Relaxed point defects in Ge2Mg2Se5S19Na12In8 (Pm)

Each is one defect in a periodic cell, named by the atoms that it adds and removes. Nearby atoms may have rearranged, and its site needn't be the most stable one. Unless it was free, the lattice is the bulk crystal's, which may come from another functional.

One In vacancy (Ge4In15Mg4Na24S38Se10), relaxed in r2SCAN:
95
Lattice="6.5961 -7.6304 -0.0026 6.5961 7.6304 -0.0026 13.1669 0 20.0409" pbc="T T T"
Ge 6.614 -3.8 0.048
Ge 6.563 0.02 0.019
Mg 3.305 1.966 0.002
Ge 6.63 3.823 0.058
S 8.664 -3.805 1.355
Se 2.104 0.009 1.43
Se 8.725 0.015 1.437
S 8.673 3.834 1.357
Se 5.526 -1.913 1.48
Se 12.125 -1.915 1.457
Se 5.531 1.945 1.485
Se 12.121 1.936 1.46
Na 7.733 -5.673 3.327
Na 7.739 -1.945 3.331
Na 7.743 1.961 3.336
Na 7.734 5.685 3.331
Na 10.878 -3.807 3.378
Na 4.353 0.002 3.431
Na 10.963 0.004 3.429
Na 10.88 3.817 3.378
S 9.871 -5.723 5.255
S 13.18 -3.818 5.255
S 9.876 -1.915 5.256
S 6.577 -0.004 5.26
S 13.179 -0.006 5.258
S 9.875 1.908 5.261
S 13.175 3.81 5.251
S 9.874 5.712 5.262
In 12.079 -5.729 6.698
In 8.769 -3.82 6.717
In 12.085 -1.919 6.703
In 8.77 -0.009 6.71
In 15.364 -0.009 6.708
In 12.083 1.905 6.699
In 8.774 3.81 6.731
In 12.08 5.719 6.705
S 10.975 -3.831 8.177
S 7.672 -1.916 8.185
S 14.271 -1.915 8.199
S 10.987 -0.01 8.174
S 17.553 0 8.181
S 7.679 1.895 8.191
S 14.277 1.898 8.186
S 10.989 3.809 8.187
Na 13.14 -3.846 9.976
Na 9.896 -1.885 9.955
Na 16.468 -1.922 10.003
Na 13.236 0.039 10.047
Na 19.715 -0.018 9.952
Na 9.928 1.868 9.967
Na 16.403 1.903 10.076
Na 13.24 3.736 10.055
S 15.356 -3.974 11.81
S 8.621 0.018 11.835
S 15.501 3.975 11.796
S 18.691 -2.047 11.889
S 12.164 -1.832 11.929
S 18.627 1.875 11.911
S 15.406 -0.105 11.983
S 12.044 1.827 11.957
In 10.776 0.036 13.134
In 14.422 -2.087 13.16
In 17.579 -0.125 13.247
In 17.55 -3.938 13.255
In 17.543 3.871 13.256
In 14.326 5.648 13.274
In 14.193 -5.763 13.402
S 14.345 1.985 14.266
S 16.5 -5.74 14.828
S 13.149 -3.764 14.779
S 16.495 -1.981 14.816
S 19.681 -0.053 14.806
S 16.576 5.848 14.789
S 16.338 2.051 14.93
S 13.408 3.74 14.945
Na 15.451 -3.817 16.729
Na 22.051 0.012 16.726
Na 15.607 0.012 16.812
Na 18.546 -5.64 16.87
Na 18.564 -1.865 16.88
Na 18.634 1.912 16.86
Na 15.549 3.924 16.876
Na 18.549 5.639 16.872
Se 14.23 -1.877 18.54
Se 20.816 -1.873 18.584
Se 14.222 1.912 18.553
Se 20.837 1.924 18.581
S 17.679 -3.784 18.679
S 17.697 0.027 18.707
S 24.294 0.009 18.651
S 17.688 3.807 18.688
Ge 19.727 -7.613 20.008
Mg 16.476 -1.938 20.034
Mg 23.077 -1.946 20.031
Mg 23.083 1.974 20.024
